Relaxed point defects in Ta2O5 (C2/c)

Each is one defect in a periodic cell, named by the atoms that it adds and removes. Nearby atoms may have rearranged, and its site needn't be the most stable one. Unless it was free, the lattice is the bulk crystal's, which may come from another functional.

F in place of one O atom (FO119Ta48, charge +1), loosely relaxed in r2SCAN:
168
Lattice="-12.8197 0 -0.0524 -3.7205 7.3002 -10.7626 -3.7205 -7.3002 -10.7626" pbc="T T T"
O -17.811 -0.341 -20.881
O -7.782 0.489 -20.183
O -10.578 -0.347 -19.54
O -13.089 0.27 -19.006
O -15.974 -0.269 -18.726
O -12.07 -2.088 -18.175
O -18.484 0.343 -18.194
Ta -10.231 -1.197 -17.59
Ta -16.64 1.221 -17.619
O -8.456 -0.486 -17.498
O -14.871 1.941 -17.519
Ta -6.683 -1.204 -17.417
Ta -13.095 1.225 -17.433
O -17.66 -2.08 -16.871
O -11.251 0.347 -16.852
O -17.712 2.758 -16.868
O -7.347 -2.697 -16.287
O -13.761 -0.273 -16.32
F -7.391 2.114 -16.287
O -10.233 -2.163 -16.022
O -16.649 0.271 -16.041
O -10.222 2.698 -16.019
O -12.742 -2.78 -15.49
O -6.348 -0.323 -15.461
O -12.739 2.088 -15.483
Ta -10.901 -3.671 -14.909
Ta -17.306 -1.24 -14.933
Ta -10.923 1.21 -14.907
Ta -17.314 3.629 -14.931
O -9.125 -4.374 -14.814
O -15.538 -1.939 -14.832
Ta -13.756 -1.241 -14.751
O -9.115 0.5 -14.819
O -15.538 2.931 -14.849
Ta -13.762 3.647 -14.755
Ta -7.348 -3.676 -14.726
Ta -7.354 1.1 -14.542
O -11.918 -0.346 -14.17
O -11.919 4.525 -14.173
O -5.513 -2.774 -14.141
O -5.523 2.081 -14.141
O -14.431 -4.6 -13.633
O -8.021 -2.171 -13.599
O -14.42 0.279 -13.645
O -8.022 2.72 -13.637
O -14.431 5.14 -13.639
O -17.316 -5.138 -13.365
O -17.332 -0.259 -13.365
O -17.318 4.599 -13.371
O -10.906 -2.703 -13.338
O -10.904 2.167 -13.336
O -7.005 -4.522 -12.776
O -13.417 -2.084 -12.801
O -7.032 0.339 -12.776
O -13.403 2.793 -12.81
O -7.003 5.213 -12.783
Ta -11.576 -6.062 -12.219
Ta -5.162 -3.64 -12.194
O -16.21 -2.924 -12.157
Ta -11.578 -1.207 -12.222
Ta -5.112 1.255 -12.18
O -16.184 1.969 -12.153
Ta -11.569 3.683 -12.223
Ta -5.165 6.108 -12.197
O -9.798 -5.358 -12.128
Ta -14.434 -3.634 -12.066
O -9.799 -0.5 -12.125
Ta -14.403 1.248 -12.08
O -9.79 4.382 -12.136
Ta -14.434 6.107 -12.067
Ta -8.024 -6.067 -12.041
Ta -8.052 -1.268 -11.994
Ta -8.019 3.677 -12.042
O -12.595 -4.517 -11.478
O -6.186 -2.093 -11.452
O -12.59 0.352 -11.489
O -6.177 2.775 -11.47
O -12.589 5.22 -11.484
O -15.111 -0.259 -10.986
O -15.097 4.601 -10.953
O -15.107 -5.125 -10.937
O -8.715 -2.739 -10.918
O -8.682 2.16 -10.942
O -8.691 7.029 -10.927
O -11.573 2.71 -10.658
O -11.581 -7.026 -10.649
O -5.17 -4.599 -10.624
O -11.576 -2.165 -10.649
O -5.164 0.268 -10.63
O -5.168 5.134 -10.635
O -7.68 -5.219 -10.088
O -14.089 -2.767 -10.119
O -7.677 -0.355 -10.095
O -14.081 2.089 -10.125
O -7.678 4.517 -10.105
Ta -5.836 -6.106 -9.51
Ta -12.253 -3.667 -9.537
Ta -5.836 -1.24 -9.507
O -10.466 0.497 -9.45
Ta -12.24 1.21 -9.538
Ta -5.833 3.635 -9.511
Ta -12.246 6.066 -9.54
Ta -15.108 -6.105 -9.376
O -10.477 -4.381 -9.429
O -4.054 -1.935 -9.421
Ta -15.103 -1.206 -9.42
Ta -8.691 1.205 -9.362
O -4.06 2.924 -9.429
Ta -15.102 3.63 -9.388
O -10.472 5.36 -9.448
Ta -8.693 6.064 -9.358
Ta -8.7 -3.697 -9.323
O -13.27 -5.206 -8.79
O -6.85 -2.785 -8.77
O -13.26 -0.341 -8.805
O -6.85 2.087 -8.782
O -13.266 4.525 -8.8
O -2.957 -4.609 -8.178
O -9.358 -2.168 -8.24
O -2.947 0.278 -8.228
O -9.36 2.704 -8.249
O -2.961 5.133 -8.219
O -12.26 -2.692 -7.969
O -12.247 2.17 -7.968
O -5.837 -5.14 -7.939
O -5.835 -0.269 -7.943
O -5.838 4.6 -7.945
O -14.765 -2.063 -7.457
O -8.346 -4.525 -7.399
O -8.341 0.349 -7.418
O -14.758 2.782 -7.437
Ta -12.88 -1.168 -6.861
Ta -12.92 3.674 -6.852
Ta -6.492 -3.635 -6.824
O -11.121 -0.475 -6.757
Ta -6.505 1.24 -6.829
O -11.142 4.376 -6.762
Ta -2.888 -3.548 -6.676
O -4.708 -2.962 -6.705
Ta -9.341 -1.195 -6.674
Ta -2.953 1.238 -6.652
O -4.727 1.942 -6.739
Ta -9.366 3.667 -6.677
O -7.516 -2.088 -6.092
O -13.928 0.35 -6.125
O -7.524 2.781 -6.093
O -10.033 -2.698 -5.564
O -10.033 2.165 -5.558
O -3.615 -0.28 -5.541
O -12.948 -2.173 -5.31
O -6.508 0.272 -5.261
O -12.924 2.705 -5.285
O -2.638 -2.817 -4.706
O -9.017 -0.344 -4.728
O -2.613 2.084 -4.703
Ta -13.589 1.198 -4.172
O -5.405 -1.937 -4.052
Ta -7.179 -1.226 -4.14
O -11.814 0.491 -4.084
Ta -3.632 -1.231 -3.963
Ta -10.037 1.201 -3.99
O -1.787 -0.352 -3.39
O -8.199 2.089 -3.405
O -4.299 0.269 -2.852
O -7.183 -0.265 -2.57
O -9.694 0.348 -2.04
O -12.488 -0.488 -1.398
O -2.461 0.347 -0.699
